Relaxed structures from a DFT study of these cases:
- a 2-atom Co cluster on bare GaN(10-10)
- a single Co adatom on bare GaN(10-10)
- a 3-atom Co cluster on bare GaN(10-10)
- a 4-atom Co cluster on bare GaN(10-10)
- a 5-atom Co cluster on bare GaN(10-10)
- a 6-atom Co cluster on bare GaN(10-10)

They can include metastable forms and reference structures, such as a clean host or a free molecule. Learned potentials proposed many of the starting structures, and made any amorphous part.

A slab (Co3Ga48N48, net moment 5 μB), relaxed in r2SCAN+rVV10 with the first 48 atoms held:
99
Lattice="10.8451 0 0 -4.9375 9.0948 0 0 0 27.6" pbc="T T F"
N 8.517 0.959 2
N 0.464 2.475 2
N 3.256 3.991 2
N 6.048 5.507 2
N -2.005 7.022 2
N 0.787 8.538 2
Ga 1.319 0.9 2.248
Ga 4.111 2.416 2.248
Ga 6.903 3.932 2.248
Ga -1.15 5.448 2.248
Ga 1.642 6.964 2.248
Ga 4.434 8.479 2.248
Ga 6.825 0.746 2.797
Ga -1.228 2.262 2.797
Ga 1.564 3.778 2.797
Ga 4.356 5.293 2.797
Ga -3.697 6.809 2.797
Ga -0.904 8.325 2.797
N 3.105 0.939 2.882
N 5.898 2.455 2.882
N -2.156 3.97 2.882
N 0.637 5.486 2.882
N 3.429 7.002 2.882
N -4.624 8.518 2.882
N 7.118 0.207 4.729
N -0.935 1.723 4.729
N 1.857 3.238 4.729
N 4.649 4.754 4.729
N -3.404 6.27 4.729
N -0.612 7.786 4.729
Ga -0.011 0.02 4.779
Ga 2.781 1.536 4.779
Ga 5.573 3.052 4.779
Ga -2.48 4.567 4.779
Ga 0.312 6.083 4.779
Ga 3.105 7.599 4.779
N 1.699 0.199 5.649
Ga 8.215 1.514 5.622
N 4.491 1.715 5.649
Ga 0.162 3.03 5.622
N 7.284 3.231 5.649
Ga 2.955 4.546 5.622
N -0.77 4.747 5.649
Ga 5.747 6.062 5.622
N 2.023 6.263 5.649
Ga -2.306 7.578 5.622
N 4.815 7.778 5.649
Ga 0.486 9.093 5.622
Ga 1.394 0.771 7.493
N 8.516 0.959 7.463
Ga 4.19 2.274 7.513
N 0.465 2.476 7.463
Ga 6.977 3.783 7.508
N 3.245 3.985 7.491
Ga -1.067 5.304 7.508
N 6.043 5.5 7.481
Ga 1.718 6.82 7.512
N -1.997 7.023 7.481
Ga 4.501 8.345 7.494
N 0.799 8.545 7.49
Ga -1.258 2.318 8.349
Ga -3.698 6.81 8.343
Ga 6.833 0.794 8.387
N 3.083 0.95 8.414
N 5.879 2.484 8.414
Ga 1.52 3.798 8.385
N -2.183 4.019 8.389
Ga 4.339 5.308 8.354
N 0.622 5.517 8.411
N 3.43 7.026 8.411
Ga -0.907 8.348 8.354
N -4.622 8.516 8.385
N -0.925 1.718 10.118
Ga -0.023 0.043 10.197
N 7.139 0.192 10.253
Ga 2.832 1.553 10.298
N 1.859 3.214 10.253
Ga 8.417 4.47 10.341
N 4.676 4.728 10.269
N -3.389 6.24 10.264
Ga 3.061 7.565 10.298
N -0.601 7.752 10.267
Ga 5.642 2.999 10.362
Ga 0.32 6 10.355
Ga 5.367 0.138 10.882
Ga 2.872 4.67 10.88
Ga 5.686 6.176 10.906
Ga -2.364 7.685 10.904
N 4.495 1.708 11.149
N 7.324 3.183 11.147
N -0.756 4.7 11.145
N 2.024 6.253 11.144
N 1.696 0.209 11.17
Ga 8.258 1.556 11.179
Ga 0.105 3.035 11.18
N 4.801 7.79 11.155
Co 0.815 1.068 12.633
Co 4.648 9.02 12.614
Co 9.714 2.077 13.27

A slab (Co3Ga48N48, net moment 7 μB), relaxed in r2SCAN+rVV10 with the first 48 atoms held:
99
Lattice="10.8451 0 0 -4.9375 9.0948 0 0 0 27.6" pbc="T T F"
N 8.517 0.959 2
N 0.464 2.475 2
N 3.256 3.991 2
N 6.048 5.507 2
N -2.005 7.022 2
N 0.787 8.538 2
Ga 1.319 0.9 2.248
Ga 4.111 2.416 2.248
Ga 6.903 3.932 2.248
Ga -1.15 5.448 2.248
Ga 1.642 6.964 2.248
Ga 4.434 8.479 2.248
Ga 6.825 0.746 2.797
Ga -1.228 2.262 2.797
Ga 1.564 3.778 2.797
Ga 4.356 5.293 2.797
Ga -3.697 6.809 2.797
Ga -0.904 8.325 2.797
N 3.105 0.939 2.882
N 5.898 2.455 2.882
N -2.156 3.97 2.882
N 0.637 5.486 2.882
N 3.429 7.002 2.882
N -4.624 8.518 2.882
N 7.118 0.207 4.729
N -0.935 1.723 4.729
N 1.857 3.238 4.729
N 4.649 4.754 4.729
N -3.404 6.27 4.729
N -0.612 7.786 4.729
Ga -0.011 0.02 4.779
Ga 2.781 1.536 4.779
Ga 5.573 3.052 4.779
Ga -2.48 4.567 4.779
Ga 0.312 6.083 4.779
Ga 3.105 7.599 4.779
N 1.699 0.199 5.649
Ga 8.215 1.514 5.622
N 4.491 1.715 5.649
Ga 0.162 3.03 5.622
N 7.284 3.231 5.649
Ga 2.955 4.546 5.622
N -0.77 4.747 5.649
Ga 5.747 6.062 5.622
N 2.023 6.263 5.649
Ga -2.306 7.578 5.622
N 4.815 7.778 5.649
Ga 0.486 9.093 5.622
Ga 1.396 0.758 7.511
N 8.525 0.959 7.48
Ga 4.178 2.286 7.492
N 0.476 2.482 7.488
Ga 6.978 3.805 7.493
N 3.258 3.995 7.469
Ga -1.074 5.306 7.511
N 6.042 5.506 7.471
Ga 1.718 6.813 7.508
N -2.019 7.016 7.487
Ga 4.52 8.334 7.509
N 0.783 8.532 7.48
Ga 6.823 0.75 8.338
Ga -1.231 2.285 8.35
Ga -0.924 8.339 8.348
N 3.11 0.965 8.413
N 5.897 2.457 8.384
Ga 1.571 3.825 8.382
N 8.667 3.982 8.412
Ga 4.327 5.347 8.378
N 0.616 5.514 8.408
Ga 7.103 6.828 8.387
N 3.404 7.047 8.386
N -4.636 8.551 8.41
Ga 5.562 3.079 10.196
N 1.872 3.22 10.247
N 4.642 4.751 10.166
N 7.447 6.246 10.248
N 7.139 0.17 10.252
Ga 2.745 1.504 10.294
N 9.92 1.688 10.26
Ga -2.435 4.579 10.301
Ga 0.37 6.032 10.349
Ga 3.165 7.499 10.332
N -0.593 7.757 10.257
Ga 5.905 9.034 10.354
Ga 5.376 0.089 10.889
Ga 8.156 1.615 10.889
Ga 0.099 3.167 10.879
Ga -2.392 7.703 10.878
N 1.708 0.197 11.147
N -0.768 4.739 11.146
N 2.043 6.24 11.137
N 4.83 7.736 11.138
N 4.511 1.712 11.164
N 7.277 3.227 11.159
Ga 2.939 4.593 11.2
Ga 5.724 6.08 11.231
Co 4.224 2.872 12.658
Co 6.363 4.05 12.653
Co 4.43 5.079 13.183

A slab (Co3Ga48N48, net moment 5 μB), relaxed in r2SCAN+rVV10 with the first 48 atoms held:
99
Lattice="10.8451 0 0 -4.9375 9.0948 0 0 0 27.6" pbc="T T F"
N 8.517 0.959 2
N 0.464 2.475 2
N 3.256 3.991 2
N 6.048 5.507 2
N -2.005 7.022 2
N 0.787 8.538 2
Ga 1.319 0.9 2.248
Ga 4.111 2.416 2.248
Ga 6.903 3.932 2.248
Ga -1.15 5.448 2.248
Ga 1.642 6.964 2.248
Ga 4.434 8.479 2.248
Ga 6.825 0.746 2.797
Ga -1.228 2.262 2.797
Ga 1.564 3.778 2.797
Ga 4.356 5.293 2.797
Ga -3.697 6.809 2.797
Ga -0.904 8.325 2.797
N 3.105 0.939 2.882
N 5.898 2.455 2.882
N -2.156 3.97 2.882
N 0.637 5.486 2.882
N 3.429 7.002 2.882
N -4.624 8.518 2.882
N 7.118 0.207 4.729
N -0.935 1.723 4.729
N 1.857 3.238 4.729
N 4.649 4.754 4.729
N -3.404 6.27 4.729
N -0.612 7.786 4.729
Ga -0.011 0.02 4.779
Ga 2.781 1.536 4.779
Ga 5.573 3.052 4.779
Ga -2.48 4.567 4.779
Ga 0.312 6.083 4.779
Ga 3.105 7.599 4.779
N 1.699 0.199 5.649
Ga 8.215 1.514 5.622
N 4.491 1.715 5.649
Ga 0.162 3.03 5.622
N 7.284 3.231 5.649
Ga 2.955 4.546 5.622
N -0.77 4.747 5.649
Ga 5.747 6.062 5.622
N 2.023 6.263 5.649
Ga -2.306 7.578 5.622
N 4.815 7.778 5.649
Ga 0.486 9.093 5.622
Ga 1.396 0.759 7.512
N 8.519 0.961 7.468
Ga 4.181 2.27 7.497
N 0.451 2.47 7.494
Ga 6.987 3.794 7.495
N 3.251 3.984 7.48
Ga -1.072 5.307 7.511
N 6.056 5.508 7.48
Ga 1.712 6.824 7.504
N -1.994 7.03 7.493
Ga 4.512 8.344 7.504
N 0.784 8.536 7.467
Ga 4.338 5.327 8.332
Ga 6.813 0.766 8.355
N 3.099 0.966 8.415
Ga 9.58 2.269 8.393
N 5.886 2.48 8.376
Ga 1.538 3.807 8.353
N 8.67 3.99 8.413
N 0.62 5.513 8.411
Ga -3.708 6.85 8.351
N 3.419 7.02 8.378
Ga -0.892 8.36 8.394
N -4.639 8.548 8.41
N 7.13 0.176 10.151
Ga 5.588 3.014 10.23
N 4.667 4.725 10.228
Ga 2.782 1.487 10.316
N 9.894 1.689 10.284
N 1.867 3.207 10.257
Ga -2.437 4.551 10.306
Ga 0.327 6.056 10.346
N -3.386 6.248 10.255
Ga 3.115 7.575 10.286
N -0.578 7.777 10.282
Ga -4.934 9.089 10.345
Ga 0.074 3.155 10.889
Ga 2.88 4.687 10.875
Ga 5.665 6.205 10.874
Ga -2.365 7.722 10.89
N 4.495 1.71 11.1
N 7.291 3.233 11.101
N 2.033 6.267 11.125
N 4.8 7.776 11.126
Ga 5.485 0.008 11.165
N 1.7 0.196 11.151
Ga 8.171 1.454 11.165
N -0.769 4.742 11.15
Co 5.12 1.745 12.891
Co 6.965 2.799 12.884
Co 6.995 0.458 13.212

A slab (Co3Ga48N48, net moment 5 μB), relaxed in r2SCAN+rVV10 with the first 48 atoms held:
99
Lattice="10.8451 0 0 -4.9375 9.0948 0 0 0 27.6" pbc="T T F"
N 8.517 0.959 2
N 0.464 2.475 2
N 3.256 3.991 2
N 6.048 5.507 2
N -2.005 7.022 2
N 0.787 8.538 2
Ga 1.319 0.9 2.248
Ga 4.111 2.416 2.248
Ga 6.903 3.932 2.248
Ga -1.15 5.448 2.248
Ga 1.642 6.964 2.248
Ga 4.434 8.479 2.248
Ga 6.825 0.746 2.797
Ga -1.228 2.262 2.797
Ga 1.564 3.778 2.797
Ga 4.356 5.293 2.797
Ga -3.697 6.809 2.797
Ga -0.904 8.325 2.797
N 3.105 0.939 2.882
N 5.898 2.455 2.882
N -2.156 3.97 2.882
N 0.637 5.486 2.882
N 3.429 7.002 2.882
N -4.624 8.518 2.882
N 7.118 0.207 4.729
N -0.935 1.723 4.729
N 1.857 3.238 4.729
N 4.649 4.754 4.729
N -3.404 6.27 4.729
N -0.612 7.786 4.729
Ga -0.011 0.02 4.779
Ga 2.781 1.536 4.779
Ga 5.573 3.052 4.779
Ga -2.48 4.567 4.779
Ga 0.312 6.083 4.779
Ga 3.105 7.599 4.779
N 1.699 0.199 5.649
Ga 8.215 1.514 5.622
N 4.491 1.715 5.649
Ga 0.162 3.03 5.622
N 7.284 3.231 5.649
Ga 2.955 4.546 5.622
N -0.77 4.747 5.649
Ga 5.747 6.062 5.622
N 2.023 6.263 5.649
Ga -2.306 7.578 5.622
N 4.815 7.778 5.649
Ga 0.486 9.093 5.622
Ga 1.401 0.758 7.517
N 8.523 0.96 7.466
Ga 4.187 2.275 7.507
N 0.468 2.474 7.491
Ga 6.978 3.786 7.517
N 3.257 3.989 7.482
Ga -1.073 5.304 7.51
N 6.047 5.504 7.492
Ga 1.717 6.825 7.501
N -2.008 7.019 7.467
Ga 4.513 8.336 7.509
N 0.787 8.537 7.462
Ga 6.8 0.786 8.332
Ga -0.924 8.368 8.336
N 3.094 0.984 8.424
Ga 9.598 2.288 8.357
N 5.865 2.488 8.424
Ga 1.559 3.799 8.361
N -2.169 3.995 8.408
Ga 4.343 5.309 8.362
N 0.64 5.504 8.409
Ga -3.706 6.84 8.359
N 3.412 7.008 8.408
N -4.638 8.542 8.407
N 7.166 0.197 10.141
N -0.626 7.742 10.147
N 9.925 1.693 10.259
N 1.889 3.236 10.286
Ga 8.375 4.527 10.345
N 4.635 4.724 10.287
Ga 0.276 6.05 10.294
N -3.385 6.244 10.264
Ga 3.153 7.611 10.291
Ga -4.92 9.084 10.342
Ga 2.833 1.498 10.368
Ga 5.576 2.982 10.369
Ga 8.124 1.641 10.886
Ga 0.087 3.162 10.89
Ga 5.679 6.197 10.891
Ga -2.357 7.727 10.895
Ga 2.861 4.721 10.951
Ga 0.529 9.022 11.032
N 1.706 0.204 11.14
N 7.275 3.225 11.143
N -0.769 4.738 11.135
N 4.82 7.773 11.134
N 4.519 1.656 11.232
N 1.981 6.341 11.227
Co 1.349 7.486 12.713
Co 4.942 0.839 13.016
Co 0.494 8.428 14.575

A slab (Co3Ga48N48, net moment 5 μB), relaxed in r2SCAN+rVV10 with the first 48 atoms held:
99
Lattice="10.8451 0 0 -4.9375 9.0948 0 0 0 27.6" pbc="T T F"
N 8.517 0.959 2
N 0.464 2.475 2
N 3.256 3.991 2
N 6.048 5.507 2
N -2.005 7.022 2
N 0.787 8.538 2
Ga 1.319 0.9 2.248
Ga 4.111 2.416 2.248
Ga 6.903 3.932 2.248
Ga -1.15 5.448 2.248
Ga 1.642 6.964 2.248
Ga 4.434 8.479 2.248
Ga 6.825 0.746 2.797
Ga -1.228 2.262 2.797
Ga 1.564 3.778 2.797
Ga 4.356 5.293 2.797
Ga -3.697 6.809 2.797
Ga -0.904 8.325 2.797
N 3.105 0.939 2.882
N 5.898 2.455 2.882
N -2.156 3.97 2.882
N 0.637 5.486 2.882
N 3.429 7.002 2.882
N -4.624 8.518 2.882
N 7.118 0.207 4.729
N -0.935 1.723 4.729
N 1.857 3.238 4.729
N 4.649 4.754 4.729
N -3.404 6.27 4.729
N -0.612 7.786 4.729
Ga -0.011 0.02 4.779
Ga 2.781 1.536 4.779
Ga 5.573 3.052 4.779
Ga -2.48 4.567 4.779
Ga 0.312 6.083 4.779
Ga 3.105 7.599 4.779
N 1.699 0.199 5.649
Ga 8.215 1.514 5.622
N 4.491 1.715 5.649
Ga 0.162 3.03 5.622
N 7.284 3.231 5.649
Ga 2.955 4.546 5.622
N -0.77 4.747 5.649
Ga 5.747 6.062 5.622
N 2.023 6.263 5.649
Ga -2.306 7.578 5.622
N 4.815 7.778 5.649
Ga 0.486 9.093 5.622
Ga 1.394 0.752 7.508
N 8.505 0.954 7.49
Ga 4.196 2.273 7.508
N 0.459 2.469 7.481
Ga 6.979 3.788 7.513
N 3.263 3.992 7.482
Ga -1.083 5.314 7.494
N 6.059 5.513 7.49
Ga 1.717 6.834 7.494
N -2.006 7.022 7.463
Ga 4.513 8.337 7.511
N 0.787 8.539 7.464
Ga 1.563 3.779 8.344
Ga 6.781 0.766 8.386
N 3.08 0.988 8.389
Ga 9.6 2.276 8.354
N 5.883 2.486 8.415
N -2.153 3.995 8.414
Ga 4.353 5.316 8.354
N 0.637 5.484 8.386
Ga -3.69 6.857 8.385
N 3.408 7.014 8.411
Ga -0.936 8.381 8.35
N 6.202 8.547 8.411
N -0.613 7.775 10.12
Ga 0.3 6.106 10.2
N 7.12 0.18 10.252
Ga 2.835 1.439 10.341
N -0.912 1.695 10.267
N 1.873 3.208 10.265
Ga 8.324 4.533 10.299
N 4.657 4.717 10.269
N -3.385 6.254 10.252
Ga 3.158 7.616 10.298
Ga 5.581 2.966 10.361
Ga -4.882 9.064 10.356
Ga 8.13 1.637 10.883
Ga 0.103 3.139 10.905
Ga 2.892 4.657 10.906
Ga 5.687 6.199 10.881
N 1.732 0.162 11.146
N 4.511 1.656 11.147
N 7.287 3.223 11.15
N 4.822 7.773 11.144
N -0.777 4.756 11.172
N 2.022 6.279 11.154
Ga -2.282 7.626 11.178
Ga 0.431 9.082 11.177
Co -1.012 5.968 12.632
Co 1.085 7.08 12.619
Co -0.792 8.158 13.259

A slab (Co3Ga48N48, net moment 7 μB), relaxed in r2SCAN+rVV10 with the first 48 atoms held:
99
Lattice="10.8451 0 0 -4.9375 9.0948 0 0 0 27.6" pbc="T T F"
N 8.517 0.959 2
N 0.464 2.475 2
N 3.256 3.991 2
N 6.048 5.507 2
N -2.005 7.022 2
N 0.787 8.538 2
Ga 1.319 0.9 2.248
Ga 4.111 2.416 2.248
Ga 6.903 3.932 2.248
Ga -1.15 5.448 2.248
Ga 1.642 6.964 2.248
Ga 4.434 8.479 2.248
Ga 6.825 0.746 2.797
Ga -1.228 2.262 2.797
Ga 1.564 3.778 2.797
Ga 4.356 5.293 2.797
Ga -3.697 6.809 2.797
Ga -0.904 8.325 2.797
N 3.105 0.939 2.882
N 5.898 2.455 2.882
N -2.156 3.97 2.882
N 0.637 5.486 2.882
N 3.429 7.002 2.882
N -4.624 8.518 2.882
N 7.118 0.207 4.729
N -0.935 1.723 4.729
N 1.857 3.238 4.729
N 4.649 4.754 4.729
N -3.404 6.27 4.729
N -0.612 7.786 4.729
Ga -0.011 0.02 4.779
Ga 2.781 1.536 4.779
Ga 5.573 3.052 4.779
Ga -2.48 4.567 4.779
Ga 0.312 6.083 4.779
Ga 3.105 7.599 4.779
N 1.699 0.199 5.649
Ga 8.215 1.514 5.622
N 4.491 1.715 5.649
Ga 0.162 3.03 5.622
N 7.284 3.231 5.649
Ga 2.955 4.546 5.622
N -0.77 4.747 5.649
Ga 5.747 6.062 5.622
N 2.023 6.263 5.649
Ga -2.306 7.578 5.622
N 4.815 7.778 5.649
Ga 0.486 9.093 5.622
Ga 1.4 0.753 7.51
N 8.518 0.956 7.48
Ga 4.184 2.278 7.505
N 0.47 2.474 7.482
Ga 6.976 3.799 7.496
N 3.266 3.998 7.483
Ga -1.074 5.312 7.505
N 6.048 5.506 7.472
Ga 1.721 6.815 7.51
N -2.017 7.019 7.484
Ga 4.514 8.331 7.509
N 0.784 8.533 7.482
Ga 6.812 0.765 8.344
Ga -1.237 2.284 8.344
Ga 1.556 3.811 8.349
N 3.096 0.967 8.407
N 5.896 2.477 8.4
N 8.672 3.984 8.4
Ga 4.358 5.342 8.383
N 0.618 5.509 8.408
Ga 7.106 6.835 8.383
N 3.41 7.034 8.4
Ga -0.929 8.35 8.35
N -4.641 8.551 8.4
N 7.129 0.178 10.25
N -0.916 1.697 10.25
N 4.672 4.747 10.232
N 7.433 6.247 10.234
Ga 2.792 1.497 10.341
Ga 5.533 3.029 10.271
N 1.873 3.211 10.251
Ga -2.44 4.589 10.272
Ga 0.338 6.053 10.342
Ga 3.157 7.548 10.336
N -0.598 7.758 10.253
Ga 5.911 9.043 10.337
Ga 5.341 0.138 10.877
Ga 8.168 1.603 10.887
Ga 0.091 3.175 10.876
Ga 2.9 4.689 10.872
Ga -2.397 7.702 10.875
N 1.699 0.193 11.136
N 4.496 1.721 11.138
N 7.289 3.22 11.135
N -0.777 4.745 11.138
N 2.028 6.259 11.135
N 4.817 7.775 11.142
Ga 5.716 6.12 11.261
Co 6.859 4.067 12.771
Co 5.877 5.83 13.66
Co 7.128 4.12 14.912

A slab (Co3Ga48N48, net moment 7 μB), relaxed in r2SCAN+rVV10 with the first 48 atoms held:
99
Lattice="10.8451 0 0 -4.9375 9.0948 0 0 0 27.6" pbc="T T F"
N 8.517 0.959 2
N 0.464 2.475 2
N 3.256 3.991 2
N 6.048 5.507 2
N -2.005 7.022 2
N 0.787 8.538 2
Ga 1.319 0.9 2.248
Ga 4.111 2.416 2.248
Ga 6.903 3.932 2.248
Ga -1.15 5.448 2.248
Ga 1.642 6.964 2.248
Ga 4.434 8.479 2.248
Ga 6.825 0.746 2.797
Ga -1.228 2.262 2.797
Ga 1.564 3.778 2.797
Ga 4.356 5.293 2.797
Ga -3.697 6.809 2.797
Ga -0.904 8.325 2.797
N 3.105 0.939 2.882
N 5.898 2.455 2.882
N -2.156 3.97 2.882
N 0.637 5.486 2.882
N 3.429 7.002 2.882
N -4.624 8.518 2.882
N 7.118 0.207 4.729
N -0.935 1.723 4.729
N 1.857 3.238 4.729
N 4.649 4.754 4.729
N -3.404 6.27 4.729
N -0.612 7.786 4.729
Ga -0.011 0.02 4.779
Ga 2.781 1.536 4.779
Ga 5.573 3.052 4.779
Ga -2.48 4.567 4.779
Ga 0.312 6.083 4.779
Ga 3.105 7.599 4.779
N 1.699 0.199 5.649
Ga 8.215 1.514 5.622
N 4.491 1.715 5.649
Ga 0.162 3.03 5.622
N 7.284 3.231 5.649
Ga 2.955 4.546 5.622
N -0.77 4.747 5.649
Ga 5.747 6.062 5.622
N 2.023 6.263 5.649
Ga -2.306 7.578 5.622
N 4.815 7.778 5.649
Ga 0.486 9.093 5.622
Ga 1.406 0.76 7.53
N 8.537 0.966 7.477
Ga 4.16 2.276 7.477
N 0.481 2.487 7.506
Ga 6.994 3.815 7.476
N 3.247 3.989 7.463
Ga -1.08 5.298 7.531
N 6.054 5.513 7.463
Ga 1.707 6.809 7.507
N -2.025 7.015 7.506
Ga 4.529 8.341 7.507
N 0.771 8.525 7.477
Ga 6.831 0.736 8.316
N 5.905 2.441 8.299
Ga 4.321 5.36 8.323
Ga -1.23 2.297 8.367
Ga 1.582 3.821 8.418
N 0.614 5.505 8.419
Ga 7.102 6.819 8.419
N 3.401 7.054 8.366
Ga -0.932 8.345 8.367
N -4.629 8.547 8.419
N 3.114 0.981 8.453
N 8.649 3.986 8.453
Ga 5.557 3.085 10.045
N 4.654 4.749 10.086
N 7.14 0.168 10.217
N -0.918 1.701 10.278
N 1.914 3.245 10.327
N 7.405 6.226 10.328
Ga 3.146 7.521 10.31
N -0.602 7.758 10.278
Ga 2.803 1.534 10.389
Ga 8.355 4.549 10.391
Ga 0.354 6.028 10.359
Ga 5.92 9.051 10.359
Ga 5.38 0.107 10.875
Ga 8.149 1.612 10.875
Ga 0.117 3.174 10.912
Ga -2.401 7.696 10.912
N 2.039 6.25 11.117
N 4.815 7.759 11.116
N 1.721 0.203 11.158
N 4.595 1.767 11.174
N 7.183 3.173 11.175
N -0.784 4.73 11.159
Ga 3.015 4.663 11.186
Ga 5.618 6.077 11.189
Co 5.661 2.88 12.495
Co 4.653 4.748 13.156
Co 5.62 2.971 14.653

A slab (Co3Ga48N48, net moment 5 μB), relaxed in PBEsol with the first 48 atoms held:
99
Lattice="10.8451 0 0 -4.9375 9.0948 0 0 0 27.6" pbc="T T F"
N 8.517 0.959 2
N 0.464 2.475 2
N 3.256 3.991 2
N 6.048 5.507 2
N -2.005 7.022 2
N 0.787 8.538 2
Ga 1.319 0.9 2.248
Ga 4.111 2.416 2.248
Ga 6.903 3.932 2.248
Ga -1.15 5.448 2.248
Ga 1.642 6.964 2.248
Ga 4.434 8.479 2.248
Ga 6.825 0.746 2.797
Ga -1.228 2.262 2.797
Ga 1.564 3.778 2.797
Ga 4.356 5.293 2.797
Ga -3.697 6.809 2.797
Ga -0.904 8.325 2.797
N 3.105 0.939 2.882
N 5.898 2.455 2.882
N -2.156 3.97 2.882
N 0.637 5.486 2.882
N 3.429 7.002 2.882
N -4.624 8.518 2.882
N 7.118 0.207 4.729
N -0.935 1.723 4.729
N 1.857 3.238 4.729
N 4.649 4.754 4.729
N -3.404 6.27 4.729
N -0.612 7.786 4.729
Ga -0.011 0.02 4.779
Ga 2.781 1.536 4.779
Ga 5.573 3.052 4.779
Ga -2.48 4.567 4.779
Ga 0.312 6.083 4.779
Ga 3.105 7.599 4.779
N 1.699 0.199 5.649
Ga 8.215 1.514 5.622
N 4.491 1.715 5.649
Ga 0.162 3.03 5.622
N 7.284 3.231 5.649
Ga 2.955 4.546 5.622
N -0.77 4.747 5.649
Ga 5.747 6.062 5.622
N 2.023 6.263 5.649
Ga -2.306 7.578 5.622
N 4.815 7.778 5.649
Ga 0.486 9.093 5.622
Ga 1.394 0.769 7.498
N 8.513 0.957 7.462
Ga 4.19 2.272 7.519
N 0.467 2.477 7.462
Ga 6.976 3.784 7.511
N 3.243 3.984 7.497
Ga -1.066 5.306 7.511
N 6.042 5.501 7.486
Ga 1.719 6.819 7.519
N -1.997 7.025 7.486
Ga 4.503 8.345 7.498
N 0.8 8.545 7.497
Ga -1.261 2.323 8.337
Ga 6.835 0.792 8.399
N 3.082 0.951 8.427
N 5.88 2.483 8.422
Ga 1.52 3.794 8.398
N -2.184 4.024 8.396
Ga 4.34 5.307 8.366
N 0.622 5.516 8.422
Ga -3.697 6.809 8.355
N 3.432 7.028 8.427
Ga -0.907 8.347 8.366
N -4.622 8.514 8.392
N -0.931 1.716 10.097
Ga -0.024 0.044 10.207
N 7.149 0.197 10.275
Ga 2.834 1.553 10.315
N 1.848 3.207 10.275
N 4.674 4.72 10.279
N -3.387 6.239 10.279
Ga 3.061 7.564 10.316
N -0.597 7.746 10.28
Ga 5.644 2.994 10.37
Ga -2.427 4.47 10.353
Ga 0.322 5.992 10.37
Ga 5.369 0.139 10.89
Ga 2.867 4.668 10.89
Ga 5.688 6.163 10.931
Ga -2.359 7.681 10.931
N 1.698 0.208 11.195
Ga 8.273 1.576 11.185
N 4.497 1.709 11.17
Ga 0.079 3.015 11.185
N 7.319 3.192 11.172
N -0.756 4.696 11.172
N 2.025 6.254 11.17
N 4.808 7.784 11.195
Co 0.714 1.023 12.573
Co 4.661 9.053 12.573
Co -1.101 2.03 13.26

A slab (Co3Ga48N48, net moment 5 μB), relaxed in rev-vdW-DF2 with the first 48 atoms held:
99
Lattice="10.8451 0 0 -4.9375 9.0948 0 0 0 27.6" pbc="T T F"
N 8.517 0.959 2
N 0.464 2.475 2
N 3.256 3.991 2
N 6.048 5.507 2
N -2.005 7.022 2
N 0.787 8.538 2
Ga 1.319 0.9 2.248
Ga 4.111 2.416 2.248
Ga 6.903 3.932 2.248
Ga -1.15 5.448 2.248
Ga 1.642 6.964 2.248
Ga 4.434 8.479 2.248
Ga 6.825 0.746 2.797
Ga -1.228 2.262 2.797
Ga 1.564 3.778 2.797
Ga 4.356 5.293 2.797
Ga -3.697 6.809 2.797
Ga -0.904 8.325 2.797
N 3.105 0.939 2.882
N 5.898 2.455 2.882
N -2.156 3.97 2.882
N 0.637 5.486 2.882
N 3.429 7.002 2.882
N -4.624 8.518 2.882
N 7.118 0.207 4.729
N -0.935 1.723 4.729
N 1.857 3.238 4.729
N 4.649 4.754 4.729
N -3.404 6.27 4.729
N -0.612 7.786 4.729
Ga -0.011 0.02 4.779
Ga 2.781 1.536 4.779
Ga 5.573 3.052 4.779
Ga -2.48 4.567 4.779
Ga 0.312 6.083 4.779
Ga 3.105 7.599 4.779
N 1.699 0.199 5.649
Ga 8.215 1.514 5.622
N 4.491 1.715 5.649
Ga 0.162 3.03 5.622
N 7.284 3.231 5.649
Ga 2.955 4.546 5.622
N -0.77 4.747 5.649
Ga 5.747 6.062 5.622
N 2.023 6.263 5.649
Ga -2.306 7.578 5.622
N 4.815 7.778 5.649
Ga 0.486 9.093 5.622
Ga 1.397 0.767 7.515
N 8.514 0.959 7.479
Ga 4.192 2.27 7.537
N 0.466 2.478 7.479
Ga 6.978 3.78 7.53
N 3.243 3.985 7.511
Ga -1.064 5.302 7.53
N 6.042 5.501 7.5
Ga 1.72 6.816 7.537
N -1.997 7.025 7.5
Ga 4.503 8.341 7.515
N 0.799 8.546 7.511
Ga 6.836 0.787 8.432
Ga -1.257 2.315 8.381
Ga 1.524 3.791 8.432
N -2.183 4.021 8.434
Ga 4.342 5.304 8.4
Ga -3.695 6.806 8.388
Ga -0.905 8.343 8.4
N -4.622 8.514 8.424
N 3.082 0.951 8.463
N 5.88 2.483 8.46
N 0.623 5.517 8.46
N 3.431 7.029 8.463
N -0.931 1.714 10.159
Ga -0.02 0.037 10.251
N 7.15 0.2 10.322
N 1.845 3.207 10.322
N 4.672 4.722 10.324
N -3.388 6.24 10.322
N -0.597 7.749 10.325
Ga 2.833 1.547 10.365
Ga 5.642 2.993 10.423
Ga -2.427 4.471 10.404
Ga 0.324 5.994 10.423
Ga 3.067 7.562 10.365
Ga 5.374 0.132 10.979
Ga 2.87 4.66 10.979
Ga 5.695 6.151 11.021
Ga -2.353 7.669 11.021
N 4.492 1.711 11.246
N 7.314 3.199 11.245
N -0.759 4.704 11.246
N 2.026 6.26 11.246
N 1.691 0.207 11.263
Ga 8.271 1.573 11.265
Ga 0.083 3.015 11.265
N 4.813 7.79 11.263
Co 0.731 1.016 12.683
Co 4.657 9.036 12.684
Co -1.103 2.033 13.382
